Relaxed structures from a DFT study of S substituting for Ni at the Σ11 (113)[1-10] symmetric tilt grain boundary in fluorite NiSi2

They can include metastable forms and reference structures, such as a clean host or a free molecule. Learned potentials proposed many of the starting structures, and made any amorphous part.

A periodic cell (41 Ni, 1 S and 84 Si atoms), relaxed in r2SCAN with the first 21 atoms held:
126
Lattice="5.7128 -6.3158 0 5.7128 6.3158 0 0 0 23.3645" pbc="T T T"
Si 3.197 -3.366 0
Si 7.006 -3.366 0
Si 5.135 -1.866 0
Si 8.944 -1.866 0
Ni 1.745 0.496 0
Ni 5.553 0.496 0
Ni 9.362 0.496 0
Si 5.102 2.95 0
Si 7.039 4.45 0
Si 3.672 -0.09 1.33
Si 7.48 -0.09 1.33
Si 11.289 -0.09 1.33
Ni 3.865 -2.356 1.942
Ni 7.674 -2.356 1.942
Ni 5.769 3.96 1.942
Ni 3.865 -2.356 21.422
Ni 7.674 -2.356 21.422
Ni 5.769 3.96 21.422
Si 3.672 -0.09 22.034
Si 7.48 -0.09 22.034
Si 11.289 -0.09 22.034
Si 1.864 1.622 2.084
Si 5.681 1.627 2.082
Si 9.506 1.626 2.085
Si 5.748 -2.877 3.066
Si 3.842 3.444 3.054
Si 7.654 3.449 3.057
Ni 3.787 1.095 3.338
Ni 7.623 1.084 3.322
Ni 5.716 -5.225 3.378
Si 3.823 -1.174 3.856
Si 7.634 -1.182 3.854
Si 5.729 5.136 3.857
Si 5.72 0.527 4.511
Si 9.522 0.539 4.572
Si 1.915 0.565 4.604
Ni 1.931 -1.684 5.138
Ni 5.729 -1.71 5.137
Ni 9.547 -1.721 5.134
Si 3.835 2.279 5.338
Si 7.661 2.312 5.305
Si 5.74 -4.015 5.379
Si 3.823 -2.262 6.338
Si 7.647 -2.255 6.312
Si 5.755 4.028 6.309
Ni 5.801 1.688 6.446
Ni 9.532 1.742 6.533
Ni 1.941 1.757 6.63
Si 1.907 -0.521 7.122
Si 5.76 -0.545 7.113
Si 9.535 -0.513 7.087
Si 3.923 1.236 7.748
Si 5.689 -5.123 7.831
Si 7.637 1.17 7.804
Ni 5.697 5.243 8.328
Ni 7.714 -1.136 8.392
Ni 3.826 -1.033 8.351
Si 5.582 2.874 8.538
Si 3.711 -3.417 8.615
Si 7.503 -3.412 8.63
Si 1.859 -1.619 9.595
Si 5.758 -1.6 9.553
Ni 5.581 -3.928 9.741
Si 9.616 -1.496 9.749
Ni 7.444 2.377 9.694
S 3.11 1.747 10.247
Si 5.727 -6.201 10.381
Si 7.692 0.133 10.361
Si 3.801 -0.342 10.556
Si 4.24 3.198 11.52
Si 6.202 1.815 11.636
Si 4.262 -4.317 11.687
Si 6.195 -2.848 11.668
Ni 5.798 -0.516 11.7
Si 8.06 3.367 11.695
Ni 1.863 -0.623 11.822
Ni 9.536 -0.262 11.773
Si 1.933 1.755 12.357
Si 3.85 0.086 13.043
Si 5.696 -6.267 13.061
Si 7.649 0.101 13.062
Ni 5.633 -3.987 13.628
Ni 7.446 2.327 13.639
Ni 3.702 2.393 13.61
Si 5.69 -1.626 13.804
Si 9.489 -1.597 13.768
Si 1.83 -1.69 13.861
Si 3.709 -3.452 14.725
Si 7.542 -3.419 14.787
Si 5.613 2.913 14.758
Ni 3.768 -1.096 15.031
Ni 7.57 -1.103 15.06
Ni 5.659 5.246 15.09
Si 5.651 -5.129 15.581
Si 3.767 1.185 15.556
Si 7.557 1.169 15.558
Si 1.866 -0.535 16.27
Si 5.667 -0.539 16.272
Si 9.464 -0.532 16.271
Ni 1.859 1.72 16.82
Ni 5.659 1.72 16.822
Ni 9.457 1.727 16.818
Si 3.777 -2.29 17.043
Si 7.59 -2.286 17.072
Si 5.68 4.025 17.068
Si 5.66 -4.026 18.013
Si 3.761 2.292 18.022
Si 7.565 2.295 18.017
Ni 1.882 -1.715 18.232
Ni 5.683 -1.72 18.234
Ni 9.495 -1.715 18.241
Si 1.869 0.535 18.798
Si 5.674 0.533 18.799
Si 9.482 0.539 18.794
Si 3.783 -1.184 19.509
Si 7.589 -1.181 19.513
Si 5.689 5.135 19.51
Ni 5.672 -5.226 20.01
Ni 3.769 1.085 20.016
Ni 7.574 1.088 20.014
Si 5.734 -2.88 20.31
Si 3.83 3.434 20.313
Si 7.639 3.437 20.309
Si 1.847 1.624 21.276
Si 5.656 1.625 21.277
Si 9.466 1.625 21.275

A periodic cell (41 Ni, 1 S and 84 Si atoms), relaxed in r2SCAN with the first 21 atoms held:
126
Lattice="5.7128 -6.3158 0 5.7128 6.3158 0 0 0 23.3645" pbc="T T T"
Si 3.197 -3.366 0
Si 7.006 -3.366 0
Si 5.135 -1.866 0
Si 8.944 -1.866 0
Ni 1.745 0.496 0
Ni 5.553 0.496 0
Ni 9.362 0.496 0
Si 5.102 2.95 0
Si 7.039 4.45 0
Si 3.672 -0.09 1.33
Si 7.48 -0.09 1.33
Si 11.289 -0.09 1.33
Ni 3.865 -2.356 1.942
Ni 7.674 -2.356 1.942
Ni 5.769 3.96 1.942
Ni 3.865 -2.356 21.422
Ni 7.674 -2.356 21.422
Ni 5.769 3.96 21.422
Si 3.672 -0.09 22.034
Si 7.48 -0.09 22.034
Si 11.289 -0.09 22.034
Si 1.854 1.624 2.086
Si 5.665 1.625 2.085
Si 9.473 1.625 2.085
Si 5.743 -2.872 3.062
Si 3.834 3.443 3.06
Si 7.645 3.443 3.051
Ni 3.777 1.087 3.345
Ni 7.589 1.089 3.345
Ni 5.678 -5.224 3.35
Si 3.812 -1.18 3.856
Si 7.618 -1.182 3.855
Si 5.704 5.138 3.851
Si 5.692 0.542 4.56
Si 9.496 0.539 4.57
Si 1.878 0.553 4.568
Ni 1.904 -1.7 5.123
Ni 5.729 -1.708 5.142
Ni 9.519 -1.711 5.141
Si 5.684 -4.019 5.349
Si 3.778 2.292 5.342
Si 7.594 2.308 5.332
Si 3.808 -2.288 6.301
Si 5.714 4.053 6.309
Si 7.625 -2.265 6.352
Ni 1.871 1.741 6.549
Ni 5.694 1.731 6.527
Ni 9.489 1.732 6.531
Si 1.906 -0.521 7.084
Si 5.735 -0.53 7.102
Si 9.519 -0.513 7.099
Si 5.678 -5.095 7.826
Si 3.792 1.153 7.768
Si 7.601 1.232 7.802
Ni 3.828 -1.1 8.285
Ni 5.721 5.28 8.323
Ni 7.656 -1.061 8.392
Si 3.732 -3.425 8.617
Si 7.568 -3.445 8.645
Si 5.598 2.913 8.563
Si 9.605 -1.769 9.544
Si 1.937 -1.541 9.549
Si 5.706 -1.637 9.58
Ni 3.729 2.243 9.708
Ni 7.461 2.488 9.696
Ni 5.603 -3.936 9.778
Si 7.414 0.277 10.194
Si 3.919 0.041 10.331
Si 0.185 0.121 10.361
S 9.111 0.245 11.648
Si 4.326 -4.054 11.682
Si 6.456 -2.869 11.68
Ni 2.059 -0.487 11.686
Ni 5.815 -0.471 11.682
Si 2.494 1.829 11.686
Si 6.206 1.941 11.687
Si 4.376 3.385 11.675
Si 8.077 3.514 11.678
Si 3.925 0.048 13.036
Si 0.16 0.095 13.011
Si 7.44 0.263 13.152
Ni 5.608 -3.946 13.583
Ni 3.743 2.259 13.652
Ni 7.481 2.476 13.66
Si 9.636 -1.748 13.812
Si 5.717 -1.642 13.781
Si 1.951 -1.545 13.815
Si 3.747 -3.425 14.749
Si 7.578 -3.446 14.716
Si 5.619 2.911 14.799
Ni 7.676 -1.066 14.959
Ni 3.844 -1.099 15.076
Ni 5.75 5.268 15.062
Si 5.695 -5.101 15.536
Si 3.806 1.158 15.589
Si 7.614 1.225 15.557
Si 1.928 -0.521 16.285
Si 5.752 -0.532 16.256
Si 9.535 -0.517 16.259
Ni 1.885 1.742 16.813
Ni 5.708 1.727 16.834
Ni 9.502 1.73 16.828
Si 7.639 -2.265 17.007
Si 3.82 -2.288 17.063
Si 5.73 4.045 17.064
Si 5.696 -4.02 18.012
Si 3.792 2.293 18.019
Si 7.607 2.307 18.031
Ni 1.919 -1.701 18.247
Ni 5.741 -1.709 18.219
Ni 9.529 -1.711 18.222
Si 5.7 0.54 18.802
Si 9.505 0.54 18.793
Si 1.887 0.554 18.795
Si 3.822 -1.178 19.508
Si 7.626 -1.181 19.509
Si 5.712 5.14 19.512
Ni 5.686 -5.223 20.014
Ni 3.786 1.09 20.018
Ni 7.597 1.089 20.019
Si 5.745 -2.872 20.3
Si 3.836 3.444 20.302
Si 7.648 3.441 20.314
Si 1.86 1.625 21.278
Si 5.671 1.625 21.278
Si 9.48 1.626 21.278

A periodic cell (41 Ni, 1 S and 84 Si atoms), relaxed in r2SCAN with the first 21 atoms held:
126
Lattice="5.7128 -6.3158 0 5.7128 6.3158 0 0 0 23.3645" pbc="T T T"
Si 3.197 -3.366 0
Si 7.006 -3.366 0
Si 5.135 -1.866 0
Si 8.944 -1.866 0
Ni 1.745 0.496 0
Ni 5.553 0.496 0
Ni 9.362 0.496 0
Si 5.102 2.95 0
Si 7.039 4.45 0
Si 3.672 -0.09 1.33
Si 7.48 -0.09 1.33
Si 11.289 -0.09 1.33
Ni 3.865 -2.356 1.942
Ni 7.674 -2.356 1.942
Ni 5.769 3.96 1.942
Ni 3.865 -2.356 21.422
Ni 7.674 -2.356 21.422
Ni 5.769 3.96 21.422
Si 3.672 -0.09 22.034
Si 7.48 -0.09 22.034
Si 11.289 -0.09 22.034
Si 1.859 1.624 2.081
Si 5.665 1.626 2.08
Si 9.47 1.627 2.08
Si 7.645 3.435 3.035
Si 5.746 -2.874 3.057
Si 3.826 3.454 3.079
Ni 5.676 -5.233 3.323
Ni 3.788 1.1 3.346
Ni 7.581 1.09 3.324
Si 3.801 -1.171 3.845
Si 7.604 -1.179 3.856
Si 5.678 5.14 3.865
Si 1.877 0.537 4.533
Si 9.49 0.546 4.547
Si 5.694 0.539 4.564
Ni 1.89 -1.712 5.093
Ni 5.715 -1.71 5.136
Ni 9.469 -1.684 5.194
Si 5.704 -4.022 5.313
Si 3.783 2.306 5.349
Si 7.598 2.307 5.313
Si 3.791 -2.254 6.281
Si 5.702 4.057 6.292
Si 7.58 -2.243 6.453
Ni 1.881 1.702 6.484
Ni 5.708 1.735 6.523
Ni 9.517 1.749 6.479
Si 1.887 -0.523 7.054
Si 5.75 -0.529 7.11
Si 9.389 -0.504 7.203
Si 7.622 1.193 7.729
Si 5.692 -5.124 7.756
Si 3.785 1.216 7.779
Ni 3.784 -1.023 8.271
Ni 5.712 5.285 8.278
Si 3.777 -3.381 8.526
Si 7.526 -3.446 8.562
Si 5.618 2.969 8.551
Si 5.62 -1.761 9.446
Si 9.594 -1.617 9.52
Si 1.912 -1.488 9.591
Ni 7.582 2.608 9.606
Ni 5.581 -4.016 9.729
Ni 3.704 2.398 9.701
S 6.782 0.649 9.869
Si 3.857 0.093 10.337
Si 5.776 -6.235 10.369
Si 7.708 -1.047 10.821
Si 6.314 -2.908 11.612
Si 4.373 3.417 11.635
Si 4.29 -4.466 11.717
Ni 1.997 -0.476 11.719
Si 2.436 1.863 11.651
Si 8.023 3.349 11.682
Ni 9.714 -0.559 11.793
Ni 5.68 -0.369 11.863
Si 5.855 1.848 12.441
Si 0.133 0.116 13.054
Si 3.816 0.085 13.077
Si 7.773 0.111 13.059
Ni 5.684 -3.927 13.596
Ni 3.796 2.339 13.626
Ni 7.602 2.375 13.715
Si 1.946 -1.613 13.797
Si 5.723 -1.625 13.825
Si 9.571 -1.647 13.849
Si 7.607 -3.421 14.735
Si 3.828 -3.409 14.766
Si 5.694 2.903 14.806
Ni 7.644 -1.081 15.047
Ni 3.818 -1.073 15.079
Ni 5.75 5.229 15.068
Si 5.727 -5.12 15.534
Si 3.802 1.187 15.578
Si 7.645 1.177 15.613
Si 1.918 -0.525 16.292
Si 5.732 -0.529 16.268
Si 9.548 -0.532 16.279
Ni 1.901 1.735 16.819
Ni 5.707 1.73 16.827
Ni 9.544 1.722 16.835
Si 3.826 -2.287 17.067
Si 7.632 -2.28 17.051
Si 5.735 4.042 17.085
Si 5.72 -4.016 18.026
Si 3.801 2.296 18.024
Si 7.622 2.295 18.022
Ni 5.731 -1.706 18.233
Ni 9.535 -1.714 18.239
Ni 1.924 -1.715 18.252
Si 1.898 0.542 18.796
Si 5.705 0.541 18.803
Si 9.523 0.537 18.806
Si 3.821 -1.179 19.515
Si 7.625 -1.18 19.512
Si 5.72 5.138 19.518
Ni 5.705 -5.227 20.02
Ni 3.793 1.089 20.016
Ni 7.605 1.089 20.014
Si 5.745 -2.875 20.309
Si 3.838 3.438 20.312
Si 7.65 3.436 20.319
Si 1.871 1.627 21.28
Si 5.677 1.626 21.276
Si 9.488 1.627 21.276

A periodic cell (41 Ni, 1 S and 84 Si atoms), relaxed in r2SCAN with the first 21 atoms held:
126
Lattice="5.7128 -6.3158 0 5.7128 6.3158 0 0 0 23.3645" pbc="T T T"
Si 3.197 -3.366 0
Si 7.006 -3.366 0
Si 5.135 -1.866 0
Si 8.944 -1.866 0
Ni 1.745 0.496 0
Ni 5.553 0.496 0
Ni 9.362 0.496 0
Si 5.102 2.95 0
Si 7.039 4.45 0
Si 3.672 -0.09 1.33
Si 7.48 -0.09 1.33
Si 11.289 -0.09 1.33
Ni 3.865 -2.356 1.942
Ni 7.674 -2.356 1.942
Ni 5.769 3.96 1.942
Ni 3.865 -2.356 21.422
Ni 7.674 -2.356 21.422
Ni 5.769 3.96 21.422
Si 3.672 -0.09 22.034
Si 7.48 -0.09 22.034
Si 11.289 -0.09 22.034
Si 1.851 1.619 2.086
Si 5.665 1.62 2.086
Si 9.47 1.62 2.086
Si 3.835 3.427 3.042
Si 5.74 -2.886 3.063
Si 7.641 3.428 3.06
Ni 3.775 1.076 3.343
Ni 5.676 -5.238 3.356
Ni 7.588 1.075 3.352
Si 3.798 -1.195 3.868
Si 7.609 -1.196 3.856
Si 5.699 5.121 3.852
Si 1.872 0.522 4.564
Si 5.69 0.521 4.559
Si 9.493 0.502 4.569
Ni 9.517 -1.756 5.135
Ni 1.886 -1.728 5.14
Ni 5.719 -1.728 5.149
Si 3.77 2.27 5.323
Si 7.584 2.272 5.349
Si 5.67 -4.044 5.356
Si 3.796 -2.355 6.299
Si 7.63 -2.302 6.327
Si 5.69 4.012 6.321
Ni 9.477 1.674 6.53
Ni 1.849 1.694 6.564
Ni 5.686 1.69 6.557
Si 1.837 -0.6 7.127
Si 5.748 -0.597 7.131
Si 9.509 -0.553 7.091
Si 3.773 0.952 7.535
Si 5.65 -5.155 7.834
Si 7.602 1.161 7.844
Ni 3.787 -1.204 8.297
Ni 7.685 -1.115 8.398
Ni 5.647 5.202 8.387
Si 3.739 -3.502 8.624
Si 7.507 -3.418 8.604
Si 5.698 2.896 8.592
Si 5.738 -1.597 9.549
Si 1.878 -1.611 9.605
S 3.742 1.849 9.568
Ni 5.659 -3.931 9.743
Si 9.554 -1.408 9.803
Ni 7.48 2.384 9.758
Si 5.797 -6.17 10.394
Si 7.72 0.178 10.404
Si 3.875 -0.267 10.472
Si 6.282 -2.801 11.637
Si 4.353 -4.295 11.697
Ni 5.847 -0.445 11.692
Si 6.181 1.96 11.724
Si 4.129 3.405 11.653
Si 8.173 3.434 11.692
Ni 2.009 -0.432 11.753
Ni 9.625 -0.244 11.818
Si 2.072 1.854 12.369
Si 3.951 0.141 13.045
Si 5.802 -6.186 13.066
Si 7.709 0.197 13.064
Ni 5.759 -3.905 13.601
Ni 7.524 2.441 13.636
Ni 3.789 2.417 13.699
Si 1.927 -1.571 13.824
Si 5.763 -1.555 13.8
Si 9.57 -1.545 13.802
Si 3.806 -3.394 14.718
Si 7.624 -3.356 14.805
Si 5.697 2.962 14.797
Ni 3.843 -1.05 15.046
Ni 7.642 -1.031 15.05
Ni 5.739 5.305 15.075
Si 5.719 -5.071 15.564
Si 3.842 1.215 15.604
Si 7.618 1.242 15.551
Si 1.936 -0.498 16.279
Si 5.736 -0.496 16.284
Si 9.536 -0.485 16.276
Ni 1.909 1.762 16.821
Ni 5.726 1.756 16.85
Ni 9.523 1.769 16.809
Si 3.827 -2.251 17.046
Si 7.637 -2.236 17.07
Si 5.734 4.071 17.067
Si 5.71 -3.998 18.021
Si 3.811 2.317 18.033
Si 7.627 2.324 18.026
Ni 1.925 -1.684 18.239
Ni 5.728 -1.691 18.24
Ni 9.539 -1.685 18.235
Si 1.901 0.564 18.799
Si 5.71 0.558 18.811
Si 9.518 0.567 18.788
Si 3.818 -1.167 19.515
Si 7.627 -1.165 19.52
Si 5.723 5.15 19.516
Ni 5.698 -5.215 20.014
Ni 3.795 1.099 20.023
Ni 7.611 1.101 20.018
Si 5.744 -2.865 20.311
Si 3.84 3.454 20.31
Si 7.65 3.453 20.309
Si 1.866 1.628 21.281
Si 5.68 1.629 21.28
Si 9.489 1.63 21.279

A periodic cell (41 Ni, 1 S and 84 Si atoms), relaxed in r2SCAN with the first 21 atoms held:
126
Lattice="5.7128 -6.3158 0 5.7128 6.3158 0 0 0 23.3645" pbc="T T T"
Si 3.197 -3.366 0
Si 7.006 -3.366 0
Si 5.135 -1.866 0
Si 8.944 -1.866 0
Ni 1.745 0.496 0
Ni 5.553 0.496 0
Ni 9.362 0.496 0
Si 5.102 2.95 0
Si 7.039 4.45 0
Si 3.672 -0.09 1.33
Si 7.48 -0.09 1.33
Si 11.289 -0.09 1.33
Ni 3.865 -2.356 1.942
Ni 7.674 -2.356 1.942
Ni 5.769 3.96 1.942
Ni 3.865 -2.356 21.422
Ni 7.674 -2.356 21.422
Ni 5.769 3.96 21.422
Si 3.672 -0.09 22.034
Si 7.48 -0.09 22.034
Si 11.289 -0.09 22.034
Si 1.855 1.627 2.085
Si 5.664 1.624 2.084
Si 9.463 1.624 2.093
Si 5.742 -2.871 3.053
Si 3.838 3.438 3.065
Si 7.645 3.432 3.053
Ni 5.681 -5.223 3.342
Ni 3.779 1.087 3.331
Ni 7.568 1.086 3.363
Si 3.808 -1.18 3.854
Si 7.619 -1.181 3.856
Si 5.713 5.141 3.852
Si 1.888 0.534 4.557
Si 9.495 0.544 4.559
Si 5.664 0.553 4.596
Ni 1.907 -1.726 5.11
Ni 5.721 -1.707 5.126
Ni 9.543 -1.704 5.128
Si 5.675 -4.017 5.336
Si 3.786 2.288 5.346
Si 7.557 2.292 5.364
Si 3.808 -2.272 6.309
Si 7.634 -2.272 6.298
Si 5.732 4.034 6.33
Ni 1.876 1.731 6.495
Ni 9.472 1.732 6.525
Ni 5.647 1.719 6.606
Si 1.94 -0.513 7.061
Si 5.753 -0.546 7.104
Si 9.552 -0.514 7.086
Si 5.693 -5.09 7.768
Si 7.595 1.158 7.812
Si 3.753 1.309 8.114
Ni 3.831 -1.068 8.294
Ni 5.787 5.293 8.292
Ni 7.72 -1.141 8.368
Si 7.598 -3.459 8.554
Si 3.709 -3.444 8.602
Si 5.544 2.951 8.691
Si 5.73 -1.562 9.52
Si 1.949 -1.635 9.566
Si 9.696 -1.483 9.592
Ni 5.613 -3.927 9.707
Ni 7.449 2.357 9.718
Si 3.872 0.008 10.346
Si 0.155 0.142 10.308
Si 7.72 0.117 10.346
S 8.114 -3.482 10.984
Si 4.305 -4.441 11.606
Si 6.049 -2.738 11.632
Si 6.168 1.885 11.642
Ni 2.032 -0.596 11.728
Ni 5.821 -0.44 11.686
Ni 9.663 -0.409 11.704
Si 8.151 3.35 11.672
Si 4.363 3.52 11.7
Si 1.989 1.513 12.641
Si 0.062 0.008 13.004
Si 3.969 0.087 13.021
Si 7.728 0.109 13.018
Ni 5.749 -3.971 13.54
Ni 7.522 2.334 13.615
Ni 3.781 2.35 13.749
Si 1.932 -1.686 13.815
Si 5.769 -1.591 13.807
Si 9.54 -1.622 13.816
Si 3.796 -3.465 14.696
Si 7.6 -3.391 14.809
Si 5.71 2.892 14.795
Ni 3.845 -1.112 15.032
Ni 7.632 -1.084 15.05
Ni 5.731 5.258 15.043
Si 5.702 -5.118 15.553
Si 3.839 1.146 15.627
Si 7.609 1.184 15.553
Si 1.928 -0.54 16.26
Si 5.729 -0.531 16.286
Si 9.534 -0.527 16.272
Ni 1.892 1.723 16.817
Ni 9.516 1.726 16.802
Ni 5.724 1.718 16.863
Si 3.826 -2.296 17.04
Si 7.634 -2.276 17.078
Si 5.733 4.035 17.056
Si 5.699 -4.028 18.017
Si 3.801 2.291 18.026
Si 7.627 2.295 18.023
Ni 1.924 -1.711 18.226
Ni 5.726 -1.721 18.237
Ni 9.54 -1.713 18.231
Si 1.893 0.537 18.8
Si 5.709 0.53 18.821
Si 9.516 0.541 18.789
Si 3.814 -1.183 19.509
Si 7.625 -1.18 19.516
Si 5.722 5.133 19.51
Ni 5.694 -5.228 20.014
Ni 3.788 1.086 20.018
Ni 7.613 1.087 20.017
Si 5.742 -2.88 20.314
Si 3.839 3.44 20.311
Si 7.649 3.44 20.307
Si 1.864 1.625 21.279
Si 5.678 1.625 21.276
Si 9.486 1.626 21.281

A periodic cell (41 Ni, 1 S and 84 Si atoms), relaxed in r2SCAN with the first 21 atoms held:
126
Lattice="5.7128 -6.3158 0 5.7128 6.3158 0 0 0 23.3645" pbc="T T T"
Si 3.197 -3.366 0
Si 7.006 -3.366 0
Si 5.135 -1.866 0
Si 8.944 -1.866 0
Ni 1.745 0.496 0
Ni 5.553 0.496 0
Ni 9.362 0.496 0
Si 5.102 2.95 0
Si 7.039 4.45 0
Si 3.672 -0.09 1.33
Si 7.48 -0.09 1.33
Si 11.289 -0.09 1.33
Ni 3.865 -2.356 1.942
Ni 7.674 -2.356 1.942
Ni 5.769 3.96 1.942
Ni 3.865 -2.356 21.422
Ni 7.674 -2.356 21.422
Ni 5.769 3.96 21.422
Si 3.672 -0.09 22.034
Si 7.48 -0.09 22.034
Si 11.289 -0.09 22.034
Si 1.862 1.624 2.09
Si 5.669 1.622 2.089
Si 9.473 1.621 2.101
Si 7.646 3.423 3.05
Si 5.747 -2.877 3.057
Si 3.841 3.432 3.07
Ni 3.788 1.082 3.345
Ni 5.698 -5.227 3.361
Ni 7.573 1.078 3.368
Si 3.817 -1.187 3.853
Si 7.629 -1.192 3.864
Si 5.72 5.131 3.857
Si 1.906 0.527 4.582
Si 5.675 0.541 4.611
Si 9.505 0.524 4.559
Ni 1.915 -1.743 5.107
Ni 5.731 -1.72 5.131
Ni 9.552 -1.722 5.138
Si 5.71 -4.031 5.363
Si 3.811 2.278 5.363
Si 7.573 2.272 5.37
Si 3.819 -2.295 6.283
Si 7.639 -2.287 6.316
Si 5.749 4.01 6.333
Ni 1.925 1.723 6.55
Ni 9.493 1.693 6.531
Ni 5.669 1.701 6.634
Si 5.749 -0.577 7.13
Si 9.569 -0.551 7.103
Si 1.96 -0.537 7.06
Si 5.732 -5.14 7.759
Si 7.602 1.129 7.821
Si 3.787 1.267 8.117
Ni 3.834 -1.13 8.294
Ni 5.822 5.241 8.301
Ni 7.71 -1.155 8.374
Si 3.706 -3.454 8.539
Si 7.615 -3.462 8.649
Si 5.61 2.905 8.725
Si 9.703 -1.567 9.546
Si 1.966 -1.654 9.605
Si 5.707 -1.634 9.603
Ni 5.584 -3.957 9.665
Ni 7.548 2.29 9.806
Si 3.815 0.043 10.306
Si 0.154 0.11 10.318
Si 7.588 -0.03 10.39
Si 9.537 1.573 10.844
S 8.049 -3.412 10.964
Si 2.577 -2.833 11.729
Si 5.029 -2.841 11.719
Ni 1.959 -0.488 11.723
Ni 9.619 -0.511 11.667
Ni 5.67 -0.4 11.691
Si 6.143 1.902 11.687
Si 4.309 3.449 11.678
Si 1.878 1.625 12.594
Si 5.675 -6.226 13.005
Si 7.666 0.09 12.995
Si 3.865 0.15 13.041
Ni 5.728 -3.93 13.632
Ni 7.514 2.37 13.561
Ni 3.733 2.375 13.737
Si 1.876 -1.616 13.803
Si 5.732 -1.583 13.78
Si 9.516 -1.621 13.8
Si 3.756 -3.439 14.695
Si 7.57 -3.353 14.806
Si 5.687 2.903 14.76
Ni 3.799 -1.087 15.033
Ni 7.614 -1.04 15.038
Ni 5.699 5.262 15.045
Si 7.589 1.221 15.528
Si 5.674 -5.108 15.569
Si 3.803 1.169 15.612
Si 1.894 -0.518 16.264
Si 5.699 -0.52 16.261
Si 9.51 -0.507 16.267
Ni 1.875 1.744 16.825
Ni 5.702 1.733 16.837
Ni 9.483 1.742 16.813
Si 3.801 -2.28 17.035
Si 5.712 4.044 17.045
Si 7.613 -2.251 17.062
Si 5.677 -4.014 18.012
Si 3.789 2.299 18.022
Si 7.598 2.305 18.02
Ni 1.902 -1.7 18.227
Ni 5.708 -1.704 18.225
Ni 9.52 -1.705 18.226
Si 1.883 0.548 18.801
Si 5.697 0.544 18.806
Si 9.499 0.548 18.788
Si 3.801 -1.178 19.506
Si 7.609 -1.175 19.513
Si 5.707 5.139 19.508
Ni 5.682 -5.223 20.011
Ni 3.782 1.091 20.018
Ni 7.597 1.092 20.017
Si 5.738 -2.87 20.305
Si 3.836 3.445 20.306
Si 7.644 3.445 20.306
Si 1.856 1.625 21.277
Si 5.67 1.626 21.277
Si 9.477 1.626 21.28

A periodic cell (42 Ni and 84 Si atoms), relaxed in r2SCAN with the first 21 atoms held:
126
Lattice="5.7128 -6.3158 0 5.7128 6.3158 0 0 0 23.3645" pbc="T T T"
Si 3.197 -3.366 0
Si 7.006 -3.366 0
Si 5.135 -1.866 0
Si 8.944 -1.866 0
Ni 1.745 0.496 0
Ni 5.553 0.496 0
Ni 9.362 0.496 0
Si 5.102 2.95 0
Si 7.039 4.45 0
Si 3.672 -0.09 1.33
Si 7.48 -0.09 1.33
Si 11.289 -0.09 1.33
Ni 3.865 -2.356 1.942
Ni 7.674 -2.356 1.942
Ni 5.769 3.96 1.942
Ni 3.865 -2.356 21.422
Ni 7.674 -2.356 21.422
Ni 5.769 3.96 21.422
Si 3.672 -0.09 22.034
Si 7.48 -0.09 22.034
Si 11.289 -0.09 22.034
Si 1.853 1.624 2.086
Si 5.667 1.625 2.085
Si 9.479 1.623 2.087
Si 5.743 -2.874 3.064
Si 3.838 3.44 3.07
Si 7.646 3.446 3.065
Ni 3.776 1.089 3.331
Ni 7.592 1.089 3.342
Ni 5.688 -5.225 3.357
Si 3.804 -1.177 3.861
Si 7.613 -1.177 3.856
Si 5.708 5.138 3.859
Si 5.685 0.542 4.558
Si 1.894 0.553 4.581
Si 9.499 0.553 4.574
Ni 1.898 -1.697 5.138
Ni 5.715 -1.71 5.14
Ni 9.526 -1.701 5.139
Si 3.799 2.282 5.35
Si 7.597 2.305 5.337
Si 5.699 -4.017 5.351
Si 7.624 -2.258 6.311
Si 3.803 -2.234 6.34
Si 5.718 4.023 6.33
Ni 5.713 1.705 6.511
Ni 9.492 1.767 6.534
Ni 1.896 1.742 6.558
Si 1.9 -0.517 7.113
Si 5.731 -0.525 7.114
Si 9.529 -0.499 7.094
Si 5.67 -5.127 7.776
Si 7.596 1.179 7.802
Si 3.74 1.336 8.078
Ni 5.692 5.234 8.342
Ni 7.702 -1.105 8.369
Ni 3.812 -1.006 8.355
Si 3.731 -3.403 8.621
Si 7.57 -3.384 8.574
Si 5.554 2.881 8.605
Si 5.722 -1.57 9.537
Si 1.901 -1.608 9.579
Ni 5.64 -3.943 9.7
Si 9.595 -1.591 9.744
Ni 7.462 2.39 9.693
Si 5.798 -6.197 10.337
Si 7.711 0.144 10.336
Si 3.834 0.061 10.418
Ni 2.264 1.791 10.467
Si 4.017 2.912 11.399
Si 4.271 -4.326 11.638
Si 6.266 -2.892 11.595
Si 6.165 1.82 11.588
Ni 1.97 -0.533 11.739
Ni 5.819 -0.527 11.661
Ni 9.572 -0.273 11.708
Si 8.08 3.4 11.659
Si 1.971 1.659 12.614
Si 5.722 -6.3 13.015
Si 7.679 0.115 13.013
Si 3.929 0.037 13.051
Ni 5.702 -3.977 13.578
Ni 7.477 2.36 13.594
Si 9.533 -1.627 13.7
Ni 3.776 2.37 13.684
Si 1.895 -1.654 13.815
Si 5.739 -1.624 13.775
Si 3.758 -3.464 14.701
Si 7.59 -3.391 14.803
Si 5.673 2.911 14.776
Ni 3.817 -1.123 15.047
Ni 7.615 -1.086 15.027
Ni 5.709 5.252 15.05
Si 7.586 1.186 15.526
Si 5.68 -5.127 15.56
Si 3.825 1.155 15.593
Si 9.508 -0.541 16.241
Si 1.906 -0.536 16.261
Si 5.717 -0.543 16.27
Ni 1.885 1.728 16.806
Ni 5.705 1.714 16.843
Ni 9.489 1.718 16.798
Si 3.808 -2.301 17.043
Si 5.713 4.03 17.049
Si 7.621 -2.269 17.067
Si 5.684 -4.031 18.006
Si 3.791 2.289 18.018
Si 7.604 2.293 18.016
Ni 1.906 -1.713 18.226
Ni 5.713 -1.726 18.234
Ni 9.525 -1.714 18.225
Si 1.885 0.537 18.792
Si 5.699 0.528 18.806
Si 9.503 0.537 18.782
Si 3.804 -1.186 19.505
Si 7.615 -1.182 19.512
Si 5.709 5.133 19.506
Ni 5.685 -5.228 20.006
Ni 3.782 1.084 20.014
Ni 7.6 1.086 20.015
Si 5.74 -2.882 20.31
Si 3.836 3.437 20.306
Si 7.645 3.438 20.304
Si 1.857 1.624 21.274
Si 5.67 1.625 21.274
Si 9.48 1.625 21.276
